Relaxed crystal structures

BaLuCuSe3 (Cmcm), relaxed in r2SCAN:
{"group": "Cmcm", "cell": {"a": 4.122, "b": 14, "c": 10.478}, "sites": [["Cu", "4c", 0, 0.4675, 0.25], ["Ba", "4c", 0, 0.7471, 0.25], ["Lu", "4a", 0, 0, 0], ["Se", "4c", 0, 0.0673, 0.25], ["Se", "8f", 0, 0.368, 0.0582]]}

BaYAgSe3 (Cmcm), relaxed in r2SCAN:
{"group": "Cmcm", "cell": {"a": 4.275, "b": 14.219, "c": 10.749}, "sites": [["Ag", "4c", 0, 0.4692, 0.25], ["Ba", "4c", 0, 0.7503, 0.25], ["Y", "4a", 0, 0, 0], ["Se", "4c", 0, 0.0787, 0.25], ["Se", "8f", 0, 0.3644, 0.0503]]}

BaAgScSe3 (Cmcm), relaxed in r2SCAN:
{"group": "Cmcm", "cell": {"a": 4.17, "b": 14.077, "c": 10.464}, "sites": [["Ag", "4c", 0, 0.4654, 0.25], ["Ba", "4c", 0, 0.7512, 0.25], ["Sc", "4a", 0, 0, 0], ["Se", "4c", 0, 0.0756, 0.25], ["Se", "8f", 0, 0.369, 0.041]]}

BaLuCuSe3 (Pnma), relaxed in r2SCAN:
{"group": "Pnma", "cell": {"a": 14.254, "b": 4.116, "c": 10.672}, "sites": [["Cu", "4c", 0.0085, 0.25, 0.0875], ["Ba", "4c", 0.2738, 0.25, 0.5343], ["Lu", "4c", 0.4832, 0.25, 0.8332], ["Se", "4c", 0.0907, 0.25, 0.8814], ["Se", "4c", 0.1358, 0.25, 0.2487], ["Se", "4c", 0.4003, 0.25, 0.0708]]}

BaLuAuSe3 (Cmcm), relaxed in r2SCAN:
{"group": "Cmcm", "cell": {"a": 4.193, "b": 14.169, "c": 10.635}, "sites": [["Au", "4c", 0, 0.4608, 0.25], ["Ba", "4c", 0, 0.7525, 0.25], ["Lu", "4a", 0, 0, 0], ["Se", "4c", 0, 0.0769, 0.25], ["Se", "8f", 0, 0.365, 0.0446]]}

BaMgBeTe3 (Cmcm), relaxed in r2SCAN:
{"group": "Cmcm", "cell": {"a": 4.317, "b": 14.823, "c": 11.215}, "sites": [["Be", "4c", 0, 0.4608, 0.25], ["Ba", "4c", 0, 0.7478, 0.25], ["Mg", "4a", 0, 0, 0], ["Te", "4c", 0, 0.0596, 0.25], ["Te", "8f", 0, 0.3712, 0.0659]]}

LiBaAlTe3 (Cmcm), relaxed in r2SCAN:
{"group": "Cmcm", "cell": {"a": 4.414, "b": 15.363, "c": 11.271}, "sites": [["Al", "4c", 0, 0.459, 0.25], ["Ba", "4c", 0, 0.7471, 0.25], ["Li", "4a", 0, 0, 0], ["Te", "4c", 0, 0.0627, 0.25], ["Te", "8f", 0, 0.3633, 0.0636]]}

BaLuAgSe3 (Cmcm), relaxed in r2SCAN:
{"group": "Cmcm", "cell": {"a": 4.23, "b": 14.172, "c": 10.629}, "sites": [["Ag", "4c", 0, 0.4671, 0.25], ["Ba", "4c", 0, 0.7505, 0.25], ["Lu", "4a", 0, 0, 0], ["Se", "4c", 0, 0.0771, 0.25], ["Se", "8f", 0, 0.366, 0.046]]}

BaYCuSe3 (Pnma), relaxed in r2SCAN:
{"group": "Pnma", "cell": {"a": 14.312, "b": 4.162, "c": 10.845}, "sites": [["Cu", "4c", 0.0091, 0.25, 0.0891], ["Ba", "4c", 0.275, 0.25, 0.5329], ["Y", "4c", 0.4833, 0.25, 0.8321], ["Se", "4c", 0.0896, 0.25, 0.8853], ["Se", "4c", 0.1375, 0.25, 0.245], ["Se", "4c", 0.3976, 0.25, 0.0705]]}

BaLaCuSe3 (Pnma), relaxed in r2SCAN:
{"group": "Pnma", "cell": {"a": 11.838, "b": 4.409, "c": 12.274}, "sites": [["Cu", "4c", 0.2446, 0.25, 0.7084], ["Ba", "4c", 0.3138, 0.25, -0.0051], ["La", "4c", 0.4879, 0.25, 0.3168], ["Se", "4c", 0.2251, 0.25, 0.2972], ["Se", "4c", 0.3894, 0.25, 0.5602], ["Se", "4c", 0.0489, 0.25, 0.6473]]}

BaYCuSe3 (P21/m), relaxed in r2SCAN:
{"group": "P2_1/m", "cell": {"a": 8.831, "b": 4.153, "c": 10.931, "beta": 125.58}, "sites": [["Cu", "2e", 0.0083, 0.25, 0.0877], ["Ba", "2e", 0.4488, 0.75, 0.2555], ["Y", "2e", 0.0128, 0.75, 0.3382], ["Se", "2e", 0.1882, 0.25, 0.977], ["Se", "2e", 0.253, 0.25, 0.363], ["Se", "2e", 0.215, 0.75, 0.6639]]}
